Relaxed crystal structures

ZrSiO4 (I41/a), relaxed in r2SCAN+rVV10:
{"group": "I4_1/a", "origin": 2, "cell": {"a": 4.732, "c": 10.5}, "sites": [["Zr", "4a", 0, 0.25, 0.125], ["Si", "4b", 0, 0.25, 0.625], ["O", "16f", 0.1569, 0.0088, 0.2973]]}
